Relaxed structures from a DFT study of the etch step *Al + *OH + HF(g) + HF(g) → *Al-F + HF(g) + H2O(g) (HF turning OH into H2O, with a second HF as the proton's relay) on amorphous Al2O3 with 7.2 OH per nm²

They can include metastable forms and reference structures, such as a clean host or a free molecule. Learned potentials proposed many of the starting structures, and made any amorphous part.

A slab (Al36F2H16O61), relaxed in r2SCAN+rVV10 with the first 52 atoms held:
115
Lattice="10.3634 0 0 -0.0736 10.699 0 0 0 25" pbc="T T F"
H 0.559 4.656 6
H 9.607 0.713 6.199
H 5.632 10.403 6.731
O 0.467 5.129 6.829
O 9.748 10.666 6.761
H 9.216 6.821 7.071
O 5.081 10.394 7.52
H 5.85 3.325 7.611
H 1.074 0.032 7.696
O 8.667 6.339 7.703
O 9.895 2.857 7.856
O 7.309 9.059 7.923
O 7.394 1.112 8.008
O 5.21 2.731 8.013
O 2.407 3.369 8.13
Al 9.449 4.684 8.081
Al 1.776 5.05 8.104
O 2.843 6.349 8.106
Al 8.641 10.293 8.097
O 1.708 0.529 8.281
Al 1.059 2.227 8.485
Al 5.694 1.061 8.626
O 7.882 4.029 8.639
O 9.609 8.793 8.656
Al 8.473 2.212 8.85
Al 5.698 9.097 8.78
Al 8.071 7.672 8.858
O 3.776 9.044 9.201
Al 3.864 3.176 9.336
O 0.419 4.942 9.326
O 9.387 0.712 9.424
Al 3.141 7.388 9.432
O 4.031 1.361 9.509
O 6.329 7.542 9.528
Al 2.936 10.63 9.5
O 5.972 10.427 9.972
Al 6.879 4.149 10.114
O 0.801 2.328 10.245
O 5.134 4.168 10.174
Al 10.305 8.272 10.16
O 1.593 7.613 10.329
O 9.011 7.104 10.36
O 7.605 2.534 10.503
O 2.728 4.054 10.619
Al 0.226 0.58 10.739
O 4.096 6.629 10.674
Al 0.954 4.024 10.781
O 1.936 10.629 10.955
O 7.274 5.504 11.122
Al 5.875 6.843 11.183
O 9.971 9.604 11.252
Al 4.009 4.947 11.604
Al 5.876 10.12 11.641
Al 8.895 5.932 11.708
O 10.07 4.555 11.962
Al 8.004 1.811 12.091
Al 1.989 7.276 12.08
O 9.729 1.319 12.193
O 6.364 8.448 12.187
O 4.377 10.543 12.5
O 6.874 0.549 12.577
O 2.473 5.649 12.564
O 5.233 5.974 12.619
O 0.277 7.429 12.67
Al 2.545 10.395 12.688
O 4.491 3.604 12.811
Al 10.097 9.134 12.902
O 2.745 8.527 13.07
O 7.611 3.093 13.209
O 2.285 1.448 13.291
O 8.626 5.925 13.518
O 0.889 10.237 13.52
Al 0.372 1.222 13.702
Al 3.501 2.546 13.789
Al 6.008 3.332 13.823
Al 9.707 4.363 13.836
Al 7.065 8.507 13.865
Al 5.344 0.225 14.048
O 8.815 8.609 13.951
Al 2.26 5.398 14.295
Al 5.14 6.149 14.322
O 0.187 2.88 14.374
O 5.045 1.906 14.491
Al 9.951 7.055 14.469
O 0.562 5.528 14.562
H 1.62 3.338 14.843
O 2.572 3.711 14.798
O 6.495 7.148 14.799
O 6.603 9.975 14.78
O 9.399 0.817 14.901
O 6.038 4.724 14.93
O 3.495 6.55 14.882
Al 2.846 8.346 14.945
O 3.86 10.013 14.905
Al 7.646 5.642 15.111
O 0.982 8.062 15.181
O 8.65 4.169 15.371
Al 9.14 2.48 15.673
Al 8.019 10.631 15.679
O 8.855 6.763 15.948
H 3.874 10.089 15.877
H 0.804 8.424 16.059
O 7.586 1.582 16.269
H 8.583 7.609 16.37
O 3.049 8.613 16.685
O 8.467 9.395 16.808
H 7.177 1.743 17.14
O 10.083 2.432 17.212
H 3.016 7.903 17.323
H 10.314 3.26 17.639
H 8.81 9.709 17.652
H 9.752 1.597 18.022
F 9.336 0.796 18.704
H 7.986 1.262 18.92
F 7.083 1.632 18.861

A slab (Al36F2H16O61), relaxed in r2SCAN+rVV10 with the first 52 atoms held:
115
Lattice="10.3634 0 0 -0.0736 10.699 0 0 0 25" pbc="T T F"
H 0.559 4.656 6
H 9.607 0.713 6.199
H 5.632 10.403 6.731
O 0.467 5.129 6.829
O 9.748 10.666 6.761
H 9.216 6.821 7.071
O 5.081 10.394 7.52
H 5.85 3.325 7.611
H 1.074 0.032 7.696
O 8.667 6.339 7.703
O 9.895 2.857 7.856
O 7.309 9.059 7.923
O 7.394 1.112 8.008
O 5.21 2.731 8.013
O 2.407 3.369 8.13
Al 9.449 4.684 8.081
Al 1.776 5.05 8.104
O 2.843 6.349 8.106
Al 8.641 10.293 8.097
O 1.708 0.529 8.281
Al 1.059 2.227 8.485
Al 5.694 1.061 8.626
O 7.882 4.029 8.639
O 9.609 8.793 8.656
Al 8.473 2.212 8.85
Al 5.698 9.097 8.78
Al 8.071 7.672 8.858
O 3.776 9.044 9.201
Al 3.864 3.176 9.336
O 0.419 4.942 9.326
O 9.387 0.712 9.424
Al 3.141 7.388 9.432
O 4.031 1.361 9.509
O 6.329 7.542 9.528
Al 2.936 10.63 9.5
O 5.972 10.427 9.972
Al 6.879 4.149 10.114
O 0.801 2.328 10.245
O 5.134 4.168 10.174
Al 10.305 8.272 10.16
O 1.593 7.613 10.329
O 9.011 7.104 10.36
O 7.605 2.534 10.503
O 2.728 4.054 10.619
Al 0.226 0.58 10.739
O 4.096 6.629 10.674
Al 0.954 4.024 10.781
O 1.936 10.629 10.955
O 7.274 5.504 11.122
Al 5.875 6.843 11.183
O 9.971 9.604 11.252
Al 4.009 4.947 11.604
Al 5.886 10.122 11.643
Al 8.893 5.937 11.704
O 10.055 4.545 11.957
Al 8.014 1.813 12.088
Al 1.983 7.265 12.083
O 9.747 1.337 12.201
O 6.37 8.445 12.188
O 4.386 10.529 12.505
O 6.896 0.547 12.57
O 2.47 5.645 12.566
O 5.232 5.972 12.62
O 0.259 7.415 12.66
Al 2.551 10.388 12.689
O 4.506 3.575 12.779
Al 10.09 9.119 12.897
O 2.73 8.525 13.068
O 7.634 3.102 13.206
O 2.296 1.428 13.311
O 8.608 5.922 13.515
O 0.877 10.221 13.528
Al 0.399 1.202 13.694
Al 3.484 2.581 13.825
Al 6.005 3.324 13.794
Al 9.677 4.37 13.811
Al 7.056 8.502 13.868
O 8.808 8.614 13.96
Al 5.327 0.223 14.06
Al 2.262 5.351 14.308
Al 5.124 6.138 14.325
O 0.28 2.904 14.365
O 5.055 1.906 14.49
O 0.546 5.516 14.539
Al 9.949 7.042 14.468
H 1.254 3.248 14.666
O 2.581 3.719 14.786
O 6.483 7.142 14.803
O 6.609 9.982 14.781
O 9.385 0.895 14.883
O 6.044 4.713 14.916
O 3.483 6.556 14.878
Al 2.836 8.328 14.944
O 3.863 9.993 14.91
Al 7.632 5.633 15.102
O 0.968 8.049 15.178
O 8.658 4.144 15.356
Al 8.04 10.628 15.655
Al 9.105 2.482 15.762
O 8.847 6.738 15.946
H 3.866 10.065 15.883
H 0.782 8.437 16.044
O 7.608 1.542 16.353
H 8.583 7.584 16.368
O 3.016 8.619 16.688
O 8.548 9.405 16.772
H 7.2 1.659 17.232
O 10.103 2.429 17.235
H 2.974 7.91 17.327
H 0.19 3.204 17.574
H 8.87 9.712 17.626
H 9.811 1.56 18.113
F 9.442 0.791 18.779
H 8.046 1.211 19.014
F 7.134 1.533 18.954

A slab (Al36F2H16O61), relaxed in r2SCAN+rVV10 with the first 52 atoms held:
115
Lattice="10.3634 0 0 -0.0736 10.699 0 0 0 25" pbc="T T F"
H 0.559 4.656 6
H 9.607 0.713 6.199
H 5.632 10.403 6.731
O 0.467 5.129 6.829
O 9.748 10.666 6.761
H 9.216 6.821 7.071
O 5.081 10.394 7.52
H 5.85 3.325 7.611
H 1.074 0.032 7.696
O 8.667 6.339 7.703
O 9.895 2.857 7.856
O 7.309 9.059 7.923
O 7.394 1.112 8.008
O 5.21 2.731 8.013
O 2.407 3.369 8.13
Al 9.449 4.684 8.081
Al 1.776 5.05 8.104
O 2.843 6.349 8.106
Al 8.641 10.293 8.097
O 1.708 0.529 8.281
Al 1.059 2.227 8.485
Al 5.694 1.061 8.626
O 7.882 4.029 8.639
O 9.609 8.793 8.656
Al 8.473 2.212 8.85
Al 5.698 9.097 8.78
Al 8.071 7.672 8.858
O 3.776 9.044 9.201
Al 3.864 3.176 9.336
O 0.419 4.942 9.326
O 9.387 0.712 9.424
Al 3.141 7.388 9.432
O 4.031 1.361 9.509
O 6.329 7.542 9.528
Al 2.936 10.63 9.5
O 5.972 10.427 9.972
Al 6.879 4.149 10.114
O 0.801 2.328 10.245
O 5.134 4.168 10.174
Al 10.305 8.272 10.16
O 1.593 7.613 10.329
O 9.011 7.104 10.36
O 7.605 2.534 10.503
O 2.728 4.054 10.619
Al 0.226 0.58 10.739
O 4.096 6.629 10.674
Al 0.954 4.024 10.781
O 1.936 10.629 10.955
O 7.274 5.504 11.122
Al 5.875 6.843 11.183
O 9.971 9.604 11.252
Al 4.009 4.947 11.604
Al 5.881 10.117 11.64
Al 8.894 5.931 11.708
O 10.069 4.554 11.959
Al 8.004 1.812 12.089
Al 1.99 7.275 12.081
O 9.727 1.312 12.201
O 6.37 8.45 12.194
O 4.382 10.545 12.496
O 6.876 0.547 12.579
O 2.478 5.65 12.568
O 5.232 5.977 12.62
O 0.278 7.43 12.668
Al 2.55 10.394 12.684
O 4.493 3.604 12.808
Al 10.1 9.134 12.902
O 2.748 8.528 13.067
O 7.607 3.099 13.193
O 2.295 1.444 13.298
O 8.626 5.929 13.516
O 0.896 10.235 13.516
Al 0.381 1.22 13.704
Al 3.507 2.548 13.791
Al 6.012 3.341 13.817
Al 9.708 4.36 13.835
Al 7.073 8.515 13.875
Al 5.358 0.232 14.039
O 8.823 8.62 13.964
Al 2.263 5.401 14.302
Al 5.142 6.158 14.324
O 0.195 2.878 14.366
O 5.053 1.91 14.491
Al 9.954 7.049 14.463
O 0.564 5.526 14.551
O 2.582 3.714 14.8
O 6.497 7.155 14.806
O 6.619 9.993 14.787
H 1.632 3.346 14.857
O 6.038 4.73 14.926
O 3.497 6.56 14.886
Al 2.845 8.351 14.943
O 3.886 10.001 14.901
O 9.451 0.808 14.95
Al 7.649 5.635 15.114
O 0.982 8.057 15.177
O 8.647 4.16 15.356
Al 9.188 2.495 15.7
Al 8.03 10.654 15.692
O 8.861 6.758 15.941
H 3.903 10.076 15.872
H 0.8 8.414 16.056
O 7.623 1.596 16.278
H 8.582 7.603 16.351
O 3.023 8.642 16.687
O 8.495 9.409 16.817
H 7.073 1.933 17.015
O 10.103 2.611 17.236
H 2.928 7.937 17.326
H 0.246 1.859 17.549
H 8.332 9.498 17.756
H 9.422 3.103 18.216
F 6.582 2.748 18.373
H 7.454 3.078 18.689
F 8.776 3.476 18.981

A slab (Al36FH13O60), relaxed in r2SCAN+rVV10 with the first 52 atoms held:
110
Lattice="10.3634 0 0 -0.0736 10.699 0 0 0 25" pbc="T T F"
H 0.559 4.656 6
H 9.607 0.713 6.199
H 5.632 10.403 6.731
O 0.467 5.129 6.829
O 9.748 10.666 6.761
H 9.216 6.821 7.071
O 5.081 10.394 7.52
H 5.85 3.325 7.611
H 1.074 0.032 7.696
O 8.667 6.339 7.703
O 9.895 2.857 7.856
O 7.309 9.059 7.923
O 7.394 1.112 8.008
O 5.21 2.731 8.013
O 2.407 3.369 8.13
Al 9.449 4.684 8.081
Al 1.776 5.05 8.104
O 2.843 6.349 8.106
Al 8.641 10.293 8.097
O 1.708 0.529 8.281
Al 1.059 2.227 8.485
Al 5.694 1.061 8.626
O 7.882 4.029 8.639
O 9.609 8.793 8.656
Al 8.473 2.212 8.85
Al 5.698 9.097 8.78
Al 8.071 7.672 8.858
O 3.776 9.044 9.201
Al 3.864 3.176 9.336
O 0.419 4.942 9.326
O 9.387 0.712 9.424
Al 3.141 7.388 9.432
O 4.031 1.361 9.509
O 6.329 7.542 9.528
Al 2.936 10.63 9.5
O 5.972 10.427 9.972
Al 6.879 4.149 10.114
O 0.801 2.328 10.245
O 5.134 4.168 10.174
Al 10.305 8.272 10.16
O 1.593 7.613 10.329
O 9.011 7.104 10.36
O 7.605 2.534 10.503
O 2.728 4.054 10.619
Al 0.226 0.58 10.739
O 4.096 6.629 10.674
Al 0.954 4.024 10.781
O 1.936 10.629 10.955
O 7.274 5.504 11.122
Al 5.875 6.843 11.183
O 9.971 9.604 11.252
Al 4.009 4.947 11.604
Al 5.886 10.122 11.642
Al 8.892 5.934 11.701
O 10.055 4.544 11.955
Al 8.014 1.816 12.088
Al 1.986 7.266 12.083
O 9.746 1.332 12.212
O 6.37 8.449 12.192
O 4.387 10.535 12.501
O 6.891 0.55 12.575
O 2.476 5.648 12.568
O 5.235 5.97 12.621
O 0.263 7.421 12.661
Al 2.551 10.392 12.688
O 4.51 3.568 12.771
Al 10.093 9.123 12.897
O 2.734 8.531 13.063
O 7.628 3.118 13.183
O 2.304 1.426 13.319
O 8.61 5.927 13.51
O 0.879 10.223 13.53
Al 0.403 1.205 13.709
Al 3.489 2.585 13.829
Al 6.009 3.334 13.781
Al 9.679 4.366 13.812
Al 7.06 8.507 13.872
Al 5.34 0.232 14.046
O 8.812 8.621 13.962
Al 2.265 5.353 14.313
Al 5.127 6.142 14.325
O 0.294 2.909 14.368
O 5.068 1.911 14.499
O 0.547 5.516 14.529
Al 9.954 7.04 14.462
H 1.256 3.252 14.681
O 2.603 3.729 14.788
O 6.487 7.145 14.804
O 6.618 9.994 14.786
O 9.409 0.906 14.924
O 6.044 4.714 14.917
O 3.489 6.564 14.877
Al 2.844 8.332 14.935
O 3.882 9.986 14.909
Al 7.639 5.629 15.094
O 0.976 8.047 15.171
O 8.652 4.137 15.341
Al 8.043 10.652 15.655
Al 9.18 2.513 15.822
O 8.85 6.739 15.94
H 3.881 10.062 15.88
H 0.82 8.394 16.058
O 7.626 1.569 16.356
H 8.568 7.581 16.352
O 3.001 8.613 16.688
O 8.482 9.414 16.79
H 6.942 1.823 16.975
F 10.129 2.514 17.189
H 2.941 7.878 17.297
H 8.922 9.658 17.605

A slab (Al36FH13O60), relaxed in r2SCAN+rVV10 with the first 52 atoms held:
110
Lattice="10.3634 0 0 -0.0736 10.699 0 0 0 25" pbc="T T F"
H 0.559 4.656 6
H 9.607 0.713 6.199
H 5.632 10.403 6.731
O 0.467 5.129 6.829
O 9.748 10.666 6.761
H 9.216 6.821 7.071
O 5.081 10.394 7.52
H 5.85 3.325 7.611
H 1.074 0.032 7.696
O 8.667 6.339 7.703
O 9.895 2.857 7.856
O 7.309 9.059 7.923
O 7.394 1.112 8.008
O 5.21 2.731 8.013
O 2.407 3.369 8.13
Al 9.449 4.684 8.081
Al 1.776 5.05 8.104
O 2.843 6.349 8.106
Al 8.641 10.293 8.097
O 1.708 0.529 8.281
Al 1.059 2.227 8.485
Al 5.694 1.061 8.626
O 7.882 4.029 8.639
O 9.609 8.793 8.656
Al 8.473 2.212 8.85
Al 5.698 9.097 8.78
Al 8.071 7.672 8.858
O 3.776 9.044 9.201
Al 3.864 3.176 9.336
O 0.419 4.942 9.326
O 9.387 0.712 9.424
Al 3.141 7.388 9.432
O 4.031 1.361 9.509
O 6.329 7.542 9.528
Al 2.936 10.63 9.5
O 5.972 10.427 9.972
Al 6.879 4.149 10.114
O 0.801 2.328 10.245
O 5.134 4.168 10.174
Al 10.305 8.272 10.16
O 1.593 7.613 10.329
O 9.011 7.104 10.36
O 7.605 2.534 10.503
O 2.728 4.054 10.619
Al 0.226 0.58 10.739
O 4.096 6.629 10.674
Al 0.954 4.024 10.781
O 1.936 10.629 10.955
O 7.274 5.504 11.122
Al 5.875 6.843 11.183
O 9.971 9.604 11.252
Al 4.009 4.947 11.604
Al 5.891 10.121 11.642
Al 8.892 5.933 11.701
O 10.055 4.547 11.953
Al 8.015 1.817 12.087
Al 1.987 7.267 12.084
O 9.744 1.33 12.209
O 6.375 8.448 12.194
O 4.39 10.532 12.496
O 6.897 0.547 12.576
O 2.474 5.649 12.568
O 5.234 5.973 12.622
O 0.264 7.421 12.664
Al 2.553 10.394 12.691
O 4.509 3.57 12.767
Al 10.094 9.123 12.898
O 2.73 8.533 13.066
O 7.623 3.124 13.174
O 2.308 1.428 13.317
O 8.613 5.927 13.512
O 0.876 10.227 13.534
Al 0.402 1.209 13.706
Al 3.491 2.588 13.829
Al 6.007 3.334 13.778
Al 9.678 4.359 13.809
Al 7.062 8.508 13.875
Al 5.334 0.233 14.044
O 8.814 8.622 13.969
O 0.308 2.916 14.337
Al 2.268 5.354 14.312
Al 5.125 6.145 14.327
O 5.069 1.912 14.492
O 0.548 5.515 14.536
Al 9.956 7.038 14.462
H 1.255 3.251 14.657
O 2.621 3.737 14.797
O 6.491 7.145 14.808
O 6.612 9.996 14.79
O 9.4 0.925 14.917
O 6.04 4.715 14.914
O 3.486 6.57 14.877
Al 2.84 8.337 14.941
O 3.87 10.001 14.899
Al 7.636 5.614 15.086
O 0.97 8.049 15.185
O 8.651 4.124 15.333
Al 8.045 10.664 15.635
Al 9.186 2.511 15.874
O 8.852 6.719 15.944
H 3.856 10.094 15.868
H 0.791 8.442 16.049
O 7.637 1.539 16.403
H 8.549 7.537 16.367
O 3.029 8.636 16.683
F 8.51 9.457 16.708
H 7.105 1.714 17.18
O 10.154 2.505 17.283
H 2.893 7.943 17.327
H 0.336 3.252 17.52

A slab (Al36FH13O60), relaxed in r2SCAN+rVV10 with the first 52 atoms held:
110
Lattice="10.3634 0 0 -0.0736 10.699 0 0 0 25" pbc="T T F"
H 0.56 4.66 6
H 9.61 0.71 6.2
H 5.63 10.4 6.73
O 0.47 5.13 6.83
O 9.75 10.67 6.76
H 9.22 6.82 7.07
O 5.08 10.39 7.52
H 5.85 3.33 7.61
H 1.07 0.03 7.7
O 8.67 6.34 7.7
O 9.89 2.86 7.86
O 7.31 9.06 7.92
O 7.39 1.11 8.01
O 5.21 2.73 8.01
O 2.41 3.37 8.13
Al 9.45 4.68 8.08
Al 1.78 5.05 8.1
O 2.84 6.35 8.11
Al 8.64 10.29 8.1
O 1.71 0.53 8.28
Al 1.06 2.23 8.48
Al 5.69 1.06 8.63
O 7.88 4.03 8.64
O 9.61 8.79 8.66
Al 8.47 2.21 8.85
Al 5.7 9.1 8.78
Al 8.07 7.67 8.86
O 3.78 9.04 9.2
Al 3.86 3.18 9.34
O 0.42 4.94 9.33
O 9.39 0.71 9.42
Al 3.14 7.39 9.43
O 4.03 1.36 9.51
O 6.33 7.54 9.53
Al 2.94 10.63 9.5
O 5.97 10.43 9.97
Al 6.88 4.15 10.11
O 0.8 2.33 10.24
O 5.13 4.17 10.17
Al -0.053 8.27 10.16
O 1.59 7.61 10.33
O 9.01 7.1 10.36
O 7.6 2.53 10.5
O 2.73 4.05 10.62
Al 0.23 0.58 10.74
O 4.1 6.63 10.67
Al 0.95 4.02 10.78
O 1.94 10.63 10.96
O 7.27 5.5 11.12
Al 5.88 6.84 11.18
O 9.97 9.6 11.25
Al 4.01 4.95 11.6
Al 5.887 10.119 11.64
Al 8.888 5.927 11.698
O 10.052 4.543 11.951
Al 8.015 1.817 12.087
Al 1.99 7.267 12.083
O 9.745 1.326 12.21
O 6.379 8.45 12.19
O 4.39 10.531 12.504
O 6.886 0.553 12.575
O 2.48 5.651 12.57
O 5.236 5.974 12.619
O 0.274 7.426 12.669
Al 2.554 10.398 12.687
O 4.517 3.569 12.766
Al 10.095 9.125 12.896
O 2.733 8.539 13.059
O 7.632 3.122 13.177
O 2.314 1.422 13.331
O 8.614 5.926 13.508
O 0.879 10.224 13.534
Al 0.398 1.204 13.715
Al 3.496 2.591 13.83
Al 6.013 3.336 13.782
Al 9.677 4.36 13.809
Al 7.07 8.507 13.873
Al 5.362 0.236 14.037
O 8.82 8.616 13.961
O 0.309 2.915 14.336
Al 2.272 5.361 14.318
Al 5.134 6.145 14.325
O 5.072 1.909 14.496
O 0.55 5.509 14.531
Al 9.963 7.038 14.457
H 1.252 3.252 14.653
O 2.628 3.742 14.795
O 6.496 7.147 14.804
O 6.633 9.995 14.785
O 9.4 0.923 14.925
O 6.049 4.717 14.914
O 3.499 6.583 14.87
Al 2.842 8.331 14.919
O 3.915 9.953 14.919
Al 7.646 5.628 15.094
O 0.992 8.031 15.186
O 8.658 4.133 15.339
Al 8.051 10.653 15.665
Al 9.176 2.513 15.868
O 8.861 6.739 15.939
H 3.903 10.083 15.879
H 0.882 8.212 16.128
H 8.574 7.583 16.346
O 7.617 1.561 16.372
F 2.939 8.542 16.632
O 8.476 9.411 16.798
H 7.034 1.766 17.103
O 10.141 2.466 17.282
H 0.307 3.213 17.554
H 8.98 9.645 17.579

A slab (Al36FH13O60), relaxed in r2SCAN+rVV10 with the first 52 atoms held:
110
Lattice="10.3634 0 0 -0.0736 10.699 0 0 0 25" pbc="T T F"
H 0.56 4.66 6
H 9.61 0.71 6.2
H 5.63 10.4 6.73
O 0.47 5.13 6.83
O 9.75 10.67 6.76
H 9.22 6.82 7.07
O 5.08 10.39 7.52
H 5.85 3.33 7.61
H 1.07 0.03 7.7
O 8.67 6.34 7.7
O 9.89 2.86 7.86
O 7.31 9.06 7.92
O 7.39 1.11 8.01
O 5.21 2.73 8.01
O 2.41 3.37 8.13
Al 9.45 4.68 8.08
Al 1.78 5.05 8.1
O 2.84 6.35 8.11
Al 8.64 10.29 8.1
O 1.71 0.53 8.28
Al 1.06 2.23 8.48
Al 5.69 1.06 8.63
O 7.88 4.03 8.64
O 9.61 8.79 8.66
Al 8.47 2.21 8.85
Al 5.7 9.1 8.78
Al 8.07 7.67 8.86
O 3.78 9.04 9.2
Al 3.86 3.18 9.34
O 0.42 4.94 9.33
O 9.39 0.71 9.42
Al 3.14 7.39 9.43
O 4.03 1.36 9.51
O 6.33 7.54 9.53
Al 2.94 10.63 9.5
O 5.97 10.43 9.97
Al 6.88 4.15 10.11
O 0.8 2.33 10.24
O 5.13 4.17 10.17
Al -0.053 8.27 10.16
O 1.59 7.61 10.33
O 9.01 7.1 10.36
O 7.6 2.53 10.5
O 2.73 4.05 10.62
Al 0.23 0.58 10.74
O 4.1 6.63 10.67
Al 0.95 4.02 10.78
O 1.94 10.63 10.96
O 7.27 5.5 11.12
Al 5.88 6.84 11.18
O 9.97 9.6 11.25
Al 4.01 4.95 11.6
Al 5.89 10.122 11.642
Al 8.889 5.929 11.699
O 10.053 4.541 11.955
Al 8.017 1.815 12.085
Al 1.987 7.266 12.085
O 9.749 1.332 12.21
O 6.373 8.448 12.19
O 4.39 10.534 12.502
O 6.898 0.548 12.572
O 2.477 5.649 12.567
O 5.236 5.971 12.618
O 0.267 7.424 12.666
Al 2.554 10.392 12.691
O 4.513 3.57 12.769
Al 10.091 9.124 12.896
O 2.737 8.53 13.064
O 7.632 3.118 13.18
O 2.305 1.425 13.32
O 8.61 5.926 13.508
O 0.879 10.221 13.53
Al 0.403 1.202 13.71
Al 3.49 2.586 13.826
Al 6.011 3.333 13.779
Al 9.677 4.364 13.811
Al 7.061 8.506 13.871
Al 5.335 0.23 14.049
O 8.812 8.621 13.962
Al 2.264 5.353 14.312
Al 5.128 6.139 14.322
O 0.293 2.907 14.369
O 5.069 1.911 14.496
O 0.546 5.513 14.527
Al 9.957 7.04 14.461
H 1.255 3.251 14.68
O 2.603 3.729 14.785
O 6.486 7.145 14.804
O 6.614 9.992 14.786
O 9.406 0.904 14.922
O 6.046 4.713 14.915
O 3.492 6.561 14.877
Al 2.846 8.328 14.935
O 3.874 9.991 14.908
Al 7.641 5.629 15.093
O 0.984 8.041 15.178
O 8.653 4.137 15.341
Al 8.04 10.65 15.654
Al 9.179 2.511 15.822
O 8.851 6.741 15.937
H 3.878 10.056 15.88
H 0.853 8.324 16.092
H 8.566 7.585 16.346
O 7.623 1.57 16.353
O 3.012 8.604 16.691
O 8.469 9.412 16.792
H 6.95 1.819 16.985
F 10.127 2.508 17.189
H 3.092 7.862 17.288
H 8.933 9.648 17.596

A slab (Al36FH13O60), relaxed in r2SCAN+rVV10 with the first 52 atoms held:
110
Lattice="10.3634 0 0 -0.0736 10.699 0 0 0 25" pbc="T T F"
H 0.559 4.656 6
H 9.607 0.713 6.199
H 5.632 10.403 6.731
O 0.467 5.129 6.829
O 9.748 10.666 6.761
H 9.216 6.821 7.071
O 5.081 10.394 7.52
H 5.85 3.325 7.611
H 1.074 0.032 7.696
O 8.667 6.339 7.703
O 9.895 2.857 7.856
O 7.309 9.059 7.923
O 7.394 1.112 8.008
O 5.21 2.731 8.013
O 2.407 3.369 8.13
Al 9.449 4.684 8.081
Al 1.776 5.05 8.104
O 2.843 6.349 8.106
Al 8.641 10.293 8.097
O 1.708 0.529 8.281
Al 1.059 2.227 8.485
Al 5.694 1.061 8.626
O 7.882 4.029 8.639
O 9.609 8.793 8.656
Al 8.473 2.212 8.85
Al 5.698 9.097 8.78
Al 8.071 7.672 8.858
O 3.776 9.044 9.201
Al 3.864 3.176 9.336
O 0.419 4.942 9.326
O 9.387 0.712 9.424
Al 3.141 7.388 9.432
O 4.031 1.361 9.509
O 6.329 7.542 9.528
Al 2.936 10.63 9.5
O 5.972 10.427 9.972
Al 6.879 4.149 10.114
O 0.801 2.328 10.245
O 5.134 4.168 10.174
Al 10.305 8.272 10.16
O 1.593 7.613 10.329
O 9.011 7.104 10.36
O 7.605 2.534 10.503
O 2.728 4.054 10.619
Al 0.226 0.58 10.739
O 4.096 6.629 10.674
Al 0.954 4.024 10.781
O 1.936 10.629 10.955
O 7.274 5.504 11.122
Al 5.875 6.843 11.183
O 9.971 9.604 11.252
Al 4.009 4.947 11.604
Al 5.888 10.115 11.644
Al 8.894 5.93 11.689
O 10.059 4.547 11.951
Al 8.009 1.815 12.091
Al 1.99 7.269 12.082
O 9.741 1.333 12.202
O 6.378 8.446 12.208
O 4.387 10.523 12.502
O 6.888 0.546 12.581
O 2.477 5.651 12.569
O 5.231 5.974 12.624
O 0.264 7.42 12.647
Al 2.549 10.397 12.693
O 4.501 3.564 12.762
Al 10.093 9.124 12.898
O 2.714 8.536 13.077
O 7.612 3.126 13.17
O 2.299 1.427 13.318
O 8.616 5.925 13.494
O 0.865 10.232 13.544
Al 0.384 1.215 13.707
Al 3.485 2.583 13.827
Al 5.994 3.318 13.773
Al 9.695 4.368 13.803
Al 7.072 8.505 13.899
Al 5.348 0.222 14.048
O 8.825 8.587 13.97
O 0.313 2.926 14.334
Al 2.272 5.358 14.313
Al 5.117 6.146 14.329
Al 9.951 7.045 14.426
O 5.057 1.902 14.488
O 0.552 5.528 14.533
H 1.26 3.256 14.654
O 2.625 3.741 14.797
O 6.511 7.117 14.807
O 6.632 9.991 14.806
O 9.362 0.959 14.89
O 6.024 4.702 14.904
O 3.481 6.581 14.883
O 3.89 9.98 14.908
Al 7.618 5.594 15.036
Al 2.816 8.344 14.956
O 0.935 8.044 15.19
O 8.654 4.145 15.323
Al 8.04 10.691 15.687
F 8.849 6.671 15.848
Al 9.15 2.523 15.855
H 3.884 10.072 15.878
H 0.672 8.546 15.972
O 7.572 1.617 16.342
O 2.99 8.66 16.693
O 8.596 9.579 16.863
H 7.046 1.8 17.12
O 10.093 2.469 17.284
H 2.786 7.988 17.341
H 0.317 3.178 17.536
H 9.07 9.918 17.623
